Relaxed structures from a DFT study of these cases:
- the reaction AcOH → C2H3O2* + H* (by C-H scission; AcOH = acetic acid) on bare Mo(110)
- the reaction AcOH → C2H3O* + O* + H* (in which further bonds part too; AcOH = acetic acid) on bare Mo(110)
- acetic acid adsorbed on bare Mo(110)

They can include metastable forms and reference structures, such as a clean host or a free molecule. Learned potentials proposed many of the starting structures, and made any amorphous part.

A slab (C2H4Mo64O2), relaxed in r2SCAN+rVV10 with the first 32 atoms held:
72
Lattice="10.8912 0 0 -3.6304 10.2683 0 0 0 25" pbc="T T F"
Mo 0.908 1.284 6
Mo 3.63 1.284 6
Mo 6.353 1.284 6
Mo 9.076 1.284 6
Mo 0 3.851 6
Mo 2.723 3.851 6
Mo 5.446 3.851 6
Mo 8.168 3.851 6
Mo -0.908 6.418 6
Mo 1.815 6.418 6
Mo 4.538 6.418 6
Mo 7.261 6.418 6
Mo -1.815 8.985 6
Mo 0.908 8.985 6
Mo 3.63 8.985 6
Mo 6.353 8.985 6
Mo 0 0 8.223
Mo 2.723 0 8.223
Mo 5.446 0 8.223
Mo 8.168 0 8.223
Mo -0.908 2.567 8.223
Mo 1.815 2.567 8.223
Mo 4.538 2.567 8.223
Mo 7.261 2.567 8.223
Mo -1.815 5.134 8.223
Mo 0.908 5.134 8.223
Mo 3.63 5.134 8.223
Mo 6.353 5.134 8.223
Mo -2.723 7.701 8.223
Mo 0 7.701 8.223
Mo 2.723 7.701 8.223
Mo 5.446 7.701 8.223
Mo 6.352 1.281 10.446
Mo 2.704 3.834 10.418
Mo 0 3.851 10.45
Mo 8.16 3.856 10.446
Mo 0.91 8.983 10.443
Mo 6.372 8.998 10.426
Mo 0.908 1.282 10.457
Mo 3.636 1.283 10.461
Mo 9.077 1.28 10.454
Mo 5.435 3.859 10.472
Mo -0.906 6.418 10.452
Mo 1.828 6.417 10.463
Mo 4.55 6.417 10.463
Mo 7.262 6.415 10.467
Mo -1.812 8.986 10.456
Mo 3.637 8.975 10.467
Mo 8.171 0.017 12.57
Mo -0.897 2.564 12.583
Mo 1.809 2.568 12.579
Mo 4.534 2.555 12.575
Mo 7.246 2.563 12.584
Mo -1.82 5.146 12.589
Mo 0.919 5.119 12.586
Mo 0.024 7.684 12.588
Mo 2.66 7.742 12.642
Mo 5.493 7.713 12.611
Mo 8.148 7.717 12.588
Mo 1.838 10.242 12.593
Mo -3.628 10.259 12.589
Mo -0.91 10.259 12.584
Mo 3.597 5.103 12.66
Mo 6.449 5.066 12.693
O 4.122 6.905 14.031
C 4.29 5.604 14.644
O 5.699 5.384 14.788
H 6.115 6.081 15.325
H 2.534 5.775 15.834
C 3.587 5.527 15.962
H 3.663 4.515 16.356
H 4.03 6.229 16.682

A slab (C2H4Mo64O2), relaxed in r2SCAN+rVV10 with the first 32 atoms held:
72
Lattice="10.8912 0 0 -3.6304 10.2683 0 0 0 25" pbc="T T F"
Mo 0.908 1.284 6
Mo 3.63 1.284 6
Mo 6.353 1.284 6
Mo 9.076 1.284 6
Mo 0 3.851 6
Mo 2.723 3.851 6
Mo 5.446 3.851 6
Mo 8.168 3.851 6
Mo -0.908 6.418 6
Mo 1.815 6.418 6
Mo 4.538 6.418 6
Mo 7.261 6.418 6
Mo -1.815 8.985 6
Mo 0.908 8.985 6
Mo 3.63 8.985 6
Mo 6.353 8.985 6
Mo 0 0 8.223
Mo 2.723 0 8.223
Mo 5.446 0 8.223
Mo 8.168 0 8.223
Mo -0.908 2.567 8.223
Mo 1.815 2.567 8.223
Mo 4.538 2.567 8.223
Mo 7.261 2.567 8.223
Mo -1.815 5.134 8.223
Mo 0.908 5.134 8.223
Mo 3.63 5.134 8.223
Mo 6.353 5.134 8.223
Mo -2.723 7.701 8.223
Mo 0 7.701 8.223
Mo 2.723 7.701 8.223
Mo 5.446 7.701 8.223
Mo 6.359 1.28 10.439
Mo 1.817 6.413 10.448
Mo 3.626 8.987 10.441
Mo 0.907 1.284 10.455
Mo 3.63 1.282 10.458
Mo 9.078 1.283 10.451
Mo -0.001 3.852 10.454
Mo 2.711 3.854 10.453
Mo 5.446 3.859 10.463
Mo 8.164 3.858 10.454
Mo -0.907 6.415 10.456
Mo 4.543 6.413 10.457
Mo 7.271 6.415 10.455
Mo -1.817 8.982 10.457
Mo 0.906 8.984 10.451
Mo 6.354 8.986 10.457
Mo 4.536 2.51 12.537
Mo 5.453 7.742 12.546
Mo 0.017 0.006 12.591
Mo 8.157 0.013 12.589
Mo 7.267 2.548 12.586
Mo -0.908 2.574 12.589
Mo 1.81 2.571 12.6
Mo 0.94 5.129 12.604
Mo 6.376 5.078 12.649
Mo 9.056 5.136 12.593
Mo 3.599 5.191 12.631
Mo -2.719 7.701 12.594
Mo 0.003 7.695 12.587
Mo 2.719 7.711 12.588
Mo -0.924 10.264 12.591
Mo 1.828 10.252 12.591
O 4.92 5.028 14.397
H 2.846 4.549 15.194
C 4.679 4.742 15.592
O 3.454 4.519 15.985
H 6.322 3.69 16.333
H 6.462 5.434 16.476
C 5.765 4.601 16.58
H 5.376 4.532 17.591

A slab (C2H4Mo64O2), relaxed in r2SCAN+rVV10 with the first 32 atoms held:
72
Lattice="10.8912 0 0 -3.6304 10.2683 0 0 0 25" pbc="T T F"
Mo 0.908 1.284 6
Mo 3.63 1.284 6
Mo 6.353 1.284 6
Mo 9.076 1.284 6
Mo 0 3.851 6
Mo 2.723 3.851 6
Mo 5.446 3.851 6
Mo 8.168 3.851 6
Mo -0.908 6.418 6
Mo 1.815 6.418 6
Mo 4.538 6.418 6
Mo 7.261 6.418 6
Mo -1.815 8.985 6
Mo 0.908 8.985 6
Mo 3.63 8.985 6
Mo 6.353 8.985 6
Mo 0 0 8.223
Mo 2.723 0 8.223
Mo 5.446 0 8.223
Mo 8.168 0 8.223
Mo -0.908 2.567 8.223
Mo 1.815 2.567 8.223
Mo 4.538 2.567 8.223
Mo 7.261 2.567 8.223
Mo -1.815 5.134 8.223
Mo 0.908 5.134 8.223
Mo 3.63 5.134 8.223
Mo 6.353 5.134 8.223
Mo -2.723 7.701 8.223
Mo 0 7.701 8.223
Mo 2.723 7.701 8.223
Mo 5.446 7.701 8.223
Mo 3.625 1.263 10.429
Mo 9.067 1.29 10.447
Mo 0.003 3.853 10.446
Mo 1.818 6.416 10.443
Mo 7.272 6.441 10.417
Mo 0.91 1.284 10.455
Mo 6.354 1.282 10.465
Mo 2.734 3.847 10.468
Mo 5.447 3.835 10.462
Mo 8.158 3.856 10.471
Mo -0.904 6.415 10.458
Mo 4.544 6.405 10.463
Mo -1.814 8.987 10.458
Mo 0.909 8.984 10.457
Mo 3.631 8.982 10.451
Mo 6.352 8.985 10.45
Mo 5.423 0.012 12.582
Mo 8.157 0.004 12.588
Mo 4.546 2.521 12.618
Mo -0.912 2.586 12.591
Mo 1.797 2.557 12.572
Mo -1.805 5.139 12.577
Mo 0.938 5.118 12.594
Mo 3.57 5.181 12.641
Mo 0.005 7.7 12.583
Mo 2.747 7.681 12.587
Mo 5.461 7.698 12.586
Mo 8.166 7.704 12.58
Mo -3.625 10.26 12.583
Mo -0.902 10.267 12.587
Mo 7.352 2.502 12.689
Mo 6.377 5.179 12.653
O 4.851 4.083 14.042
C 6.105 4.378 14.639
O 6.723 3.067 14.813
H 7.564 3.201 15.275
H 5.391 5.998 15.811
C 5.969 5.085 15.952
H 6.953 5.368 16.328
H 5.464 4.444 16.684

A slab (C2H4Mo64O2), relaxed in r2SCAN+rVV10 with the first 32 atoms held:
72
Lattice="10.8912 0 0 -3.6304 10.2683 0 0 0 25" pbc="T T F"
Mo 0.908 1.284 6
Mo 3.63 1.284 6
Mo 6.353 1.284 6
Mo 9.076 1.284 6
Mo 0 3.851 6
Mo 2.723 3.851 6
Mo 5.446 3.851 6
Mo 8.168 3.851 6
Mo -0.908 6.418 6
Mo 1.815 6.418 6
Mo 4.538 6.418 6
Mo 7.261 6.418 6
Mo -1.815 8.985 6
Mo 0.908 8.985 6
Mo 3.63 8.985 6
Mo 6.353 8.985 6
Mo 0 0 8.223
Mo 2.723 0 8.223
Mo 5.446 0 8.223
Mo 8.168 0 8.223
Mo -0.908 2.567 8.223
Mo 1.815 2.567 8.223
Mo 4.538 2.567 8.223
Mo 7.261 2.567 8.223
Mo -1.815 5.134 8.223
Mo 0.908 5.134 8.223
Mo 3.63 5.134 8.223
Mo 6.353 5.134 8.223
Mo -2.723 7.701 8.223
Mo 0 7.701 8.223
Mo 2.723 7.701 8.223
Mo 5.446 7.701 8.223
Mo 6.354 1.285 10.448
Mo -0.005 3.848 10.446
Mo 8.167 3.85 10.448
Mo 2.721 3.851 10.449
Mo 4.536 6.42 10.449
Mo 3.631 8.99 10.446
Mo 0.91 1.285 10.457
Mo 3.633 1.283 10.459
Mo 9.077 1.283 10.453
Mo 5.429 3.862 10.465
Mo -0.908 6.419 10.451
Mo 1.831 6.407 10.457
Mo 7.262 6.416 10.459
Mo -1.814 8.984 10.459
Mo 0.906 8.985 10.451
Mo 6.353 8.982 10.457
Mo 0 0 12.592
Mo 8.162 0.001 12.585
Mo 4.541 2.547 12.568
Mo 1.802 2.553 12.578
Mo 7.263 2.565 12.582
Mo 9.98 2.572 12.585
Mo -1.81 5.136 12.589
Mo 0.9 5.126 12.57
Mo 6.373 5.138 12.567
Mo -2.716 7.707 12.593
Mo 0.007 7.696 12.595
Mo 2.728 7.711 12.57
Mo 5.454 7.718 12.579
Mo -0.911 10.26 12.593
Mo 1.815 10.263 12.589
Mo 3.612 5.147 12.717
O 3.878 4.953 14.85
H 1.974 6.299 14.825
O 2.212 6.124 15.791
C 3.275 5.365 15.85
H 4.725 4.615 17.202
C 3.708 4.996 17.223
H 3.041 4.214 17.596
H 3.619 5.85 17.892

A slab (C2H4Mo64O2), relaxed in r2SCAN+rVV10 with the first 32 atoms held:
72
Lattice="10.8912 0 0 -3.6304 10.2683 0 0 0 25" pbc="T T F"
Mo 0.908 1.284 6
Mo 3.63 1.284 6
Mo 6.353 1.284 6
Mo 9.076 1.284 6
Mo 0 3.851 6
Mo 2.723 3.851 6
Mo 5.446 3.851 6
Mo 8.168 3.851 6
Mo -0.908 6.418 6
Mo 1.815 6.418 6
Mo 4.538 6.418 6
Mo 7.261 6.418 6
Mo -1.815 8.985 6
Mo 0.908 8.985 6
Mo 3.63 8.985 6
Mo 6.353 8.985 6
Mo 0 0 8.223
Mo 2.723 0 8.223
Mo 5.446 0 8.223
Mo 8.168 0 8.223
Mo -0.908 2.567 8.223
Mo 1.815 2.567 8.223
Mo 4.538 2.567 8.223
Mo 7.261 2.567 8.223
Mo -1.815 5.134 8.223
Mo 0.908 5.134 8.223
Mo 3.63 5.134 8.223
Mo 6.353 5.134 8.223
Mo -2.723 7.701 8.223
Mo 0 7.701 8.223
Mo 2.723 7.701 8.223
Mo 5.446 7.701 8.223
Mo 3.62 1.263 10.435
Mo 0.002 3.848 10.441
Mo 7.268 6.442 10.432
Mo 0.9 1.283 10.453
Mo 6.35 1.293 10.47
Mo 9.057 1.291 10.455
Mo 2.73 3.85 10.454
Mo 5.447 3.854 10.461
Mo 8.157 3.857 10.468
Mo -0.901 6.416 10.459
Mo 1.831 6.406 10.458
Mo 4.542 6.417 10.455
Mo -1.814 8.987 10.458
Mo 0.913 8.977 10.456
Mo 3.632 8.987 10.451
Mo 6.348 8.991 10.456
Mo 8.136 0.03 12.595
Mo 10.879 0.002 12.582
Mo 4.446 2.484 12.599
Mo 1.779 2.572 12.572
Mo 9.961 2.59 12.583
Mo 0.954 5.112 12.586
Mo -1.768 5.154 12.559
Mo 6.363 5.185 12.628
Mo 0.001 7.709 12.587
Mo 2.746 7.679 12.583
Mo 5.451 7.707 12.579
Mo 8.162 7.7 12.581
Mo -0.92 10.23 12.573
Mo 1.825 10.237 12.575
Mo 7.289 2.599 12.669
Mo 3.705 5.106 12.673
O 6.471 3.96 14.3
C 5.085 4.114 14.505
O 4.561 2.763 14.76
H 5.261 2.249 15.201
H 5.266 5.929 15.63
C 4.796 4.951 15.728
H 3.72 5.088 15.853
H 5.193 4.446 16.618

A slab (C2H4Mo64O2), relaxed in r2SCAN+rVV10 with the first 32 atoms held:
72
Lattice="10.8912 0 0 -3.6304 10.2683 0 0 0 25" pbc="T T F"
Mo 0.908 1.284 6
Mo 3.63 1.284 6
Mo 6.353 1.284 6
Mo 9.076 1.284 6
Mo 0 3.851 6
Mo 2.723 3.851 6
Mo 5.446 3.851 6
Mo 8.168 3.851 6
Mo -0.908 6.418 6
Mo 1.815 6.418 6
Mo 4.538 6.418 6
Mo 7.261 6.418 6
Mo -1.815 8.985 6
Mo 0.908 8.985 6
Mo 3.63 8.985 6
Mo 6.353 8.985 6
Mo 0 0 8.223
Mo 2.723 0 8.223
Mo 5.446 0 8.223
Mo 8.168 0 8.223
Mo -0.908 2.567 8.223
Mo 1.815 2.567 8.223
Mo 4.538 2.567 8.223
Mo 7.261 2.567 8.223
Mo -1.815 5.134 8.223
Mo 0.908 5.134 8.223
Mo 3.63 5.134 8.223
Mo 6.353 5.134 8.223
Mo -2.723 7.701 8.223
Mo 0 7.701 8.223
Mo 2.723 7.701 8.223
Mo 5.446 7.701 8.223
Mo 3.637 1.277 10.438
Mo 5.444 3.855 10.449
Mo 4.55 6.418 10.449
Mo 0.903 8.988 10.442
Mo 0.908 1.281 10.457
Mo 6.356 1.284 10.452
Mo 9.077 1.286 10.458
Mo -0.01 3.855 10.457
Mo 2.718 3.857 10.457
Mo 8.169 3.852 10.456
Mo -0.904 6.412 10.454
Mo 1.815 6.412 10.464
Mo 7.264 6.415 10.452
Mo -1.818 8.984 10.451
Mo 3.629 8.987 10.456
Mo 6.352 8.984 10.457
Mo 1.805 2.519 12.537
Mo 2.728 7.747 12.546
Mo 5.431 0.017 12.593
Mo 8.183 0.002 12.592
Mo 4.543 2.551 12.589
Mo 7.259 2.57 12.591
Mo 9.977 2.564 12.597
Mo -1.796 5.13 12.595
Mo 3.654 5.074 12.626
Mo 6.321 5.132 12.603
Mo -0.001 7.713 12.586
Mo 5.449 7.693 12.593
Mo 8.169 7.694 12.586
Mo -0.896 10.253 12.59
Mo 7.244 10.261 12.594
Mo 0.88 5.19 12.653
O 2.317 5.077 14.402
H 4.376 4.511 15.196
C 2.547 4.759 15.591
O 3.764 4.501 15.986
H 0.944 3.665 16.354
H 0.728 5.409 16.438
C 1.456 4.609 16.573
H 1.838 4.584 17.59

A slab (C2H4Mo64O2), relaxed in r2SCAN+rVV10 with the first 32 atoms held:
72
Lattice="10.8912 0 0 -3.6304 10.2683 0 0 0 25" pbc="T T F"
Mo 0.908 1.284 6
Mo 3.63 1.284 6
Mo 6.353 1.284 6
Mo 9.076 1.284 6
Mo 0 3.851 6
Mo 2.723 3.851 6
Mo 5.446 3.851 6
Mo 8.168 3.851 6
Mo -0.908 6.418 6
Mo 1.815 6.418 6
Mo 4.538 6.418 6
Mo 7.261 6.418 6
Mo -1.815 8.985 6
Mo 0.908 8.985 6
Mo 3.63 8.985 6
Mo 6.353 8.985 6
Mo 0 0 8.223
Mo 2.723 0 8.223
Mo 5.446 0 8.223
Mo 8.168 0 8.223
Mo -0.908 2.567 8.223
Mo 1.815 2.567 8.223
Mo 4.538 2.567 8.223
Mo 7.261 2.567 8.223
Mo -1.815 5.134 8.223
Mo 0.908 5.134 8.223
Mo 3.63 5.134 8.223
Mo 6.353 5.134 8.223
Mo -2.723 7.701 8.223
Mo 0 7.701 8.223
Mo 2.723 7.701 8.223
Mo 5.446 7.701 8.223
Mo 3.622 1.268 10.437
Mo 9.083 1.277 10.434
Mo -0.906 6.417 10.449
Mo 7.274 6.434 10.449
Mo 0.893 8.993 10.428
Mo 6.367 8.983 10.448
Mo 0.906 1.293 10.454
Mo 6.342 1.289 10.456
Mo 2.732 3.834 10.453
Mo 0.006 3.851 10.45
Mo 5.439 3.852 10.479
Mo 8.164 3.852 10.458
Mo 1.82 6.413 10.457
Mo 4.54 6.414 10.48
Mo -1.817 8.985 10.462
Mo 3.637 8.982 10.455
Mo 8.124 0.041 12.564
Mo 7.32 2.51 12.61
Mo 1.815 2.573 12.585
Mo 4.467 2.577 12.644
Mo 9.972 2.557 12.583
Mo -1.786 5.138 12.588
Mo 0.909 5.12 12.568
Mo 6.455 5.111 12.649
Mo -0.003 7.7 12.582
Mo 8.155 7.676 12.601
Mo 2.644 7.772 12.606
Mo 1.812 10.247 12.581
Mo -0.883 10.262 12.57
Mo 7.224 10.259 12.601
Mo 3.686 5.171 12.73
Mo 5.45 7.666 12.677
H 6.922 8.617 13.727
O 3.955 6.899 13.831
O 6.074 3.431 14.062
C 4.899 4.176 14.198
C 4.557 4.4 15.638
H 3.612 4.935 15.734
H 5.341 4.993 16.121
H 4.476 3.441 16.16

A slab (C2H4Mo64O2), relaxed in r2SCAN+rVV10 with the first 32 atoms held:
72
Lattice="10.8912 0 0 -3.6304 10.2683 0 0 0 25" pbc="T T F"
Mo 0.908 1.284 6
Mo 3.63 1.284 6
Mo 6.353 1.284 6
Mo 9.076 1.284 6
Mo 0 3.851 6
Mo 2.723 3.851 6
Mo 5.446 3.851 6
Mo 8.168 3.851 6
Mo -0.908 6.418 6
Mo 1.815 6.418 6
Mo 4.538 6.418 6
Mo 7.261 6.418 6
Mo -1.815 8.985 6
Mo 0.908 8.985 6
Mo 3.63 8.985 6
Mo 6.353 8.985 6
Mo 0 0 8.223
Mo 2.723 0 8.223
Mo 5.446 0 8.223
Mo 8.168 0 8.223
Mo -0.908 2.567 8.223
Mo 1.815 2.567 8.223
Mo 4.538 2.567 8.223
Mo 7.261 2.567 8.223
Mo -1.815 5.134 8.223
Mo 0.908 5.134 8.223
Mo 3.63 5.134 8.223
Mo 6.353 5.134 8.223
Mo -2.723 7.701 8.223
Mo 0 7.701 8.223
Mo 2.723 7.701 8.223
Mo 5.446 7.701 8.223
Mo 6.359 1.281 10.448
Mo 2.708 3.825 10.426
Mo -0.909 6.419 10.431
Mo 6.36 9.003 10.442
Mo 0.899 1.28 10.454
Mo 3.638 1.283 10.462
Mo 9.071 1.284 10.456
Mo 5.439 3.849 10.463
Mo -0.008 3.851 10.453
Mo 8.154 3.855 10.455
Mo 1.818 6.419 10.453
Mo 4.539 6.423 10.465
Mo 7.253 6.419 10.46
Mo -1.81 8.988 10.458
Mo 0.925 8.981 10.456
Mo 3.635 8.984 10.462
Mo 0 0.028 12.581
Mo 2.735 0.01 12.584
Mo 4.569 2.541 12.6
Mo -0.906 2.57 12.589
Mo 1.8 2.563 12.597
Mo 7.241 2.598 12.591
Mo 3.575 5.141 12.607
Mo 0.836 5.152 12.563
Mo 9.064 5.158 12.591
Mo -2.672 7.722 12.558
Mo 0.015 7.696 12.59
Mo 5.453 7.723 12.592
Mo 1.829 10.266 12.592
Mo 4.546 10.256 12.59
Mo 6.403 5.161 12.657
Mo 2.682 7.679 12.669
H 3.243 3.456 13.663
O 5.747 6.43 14.393
C 3.355 6.335 14.627
H 3.321 7.465 14.66
C 4.672 5.877 14.901
H 2.603 5.904 15.281
H 5.764 4.637 15.799
O 4.847 4.95 15.843
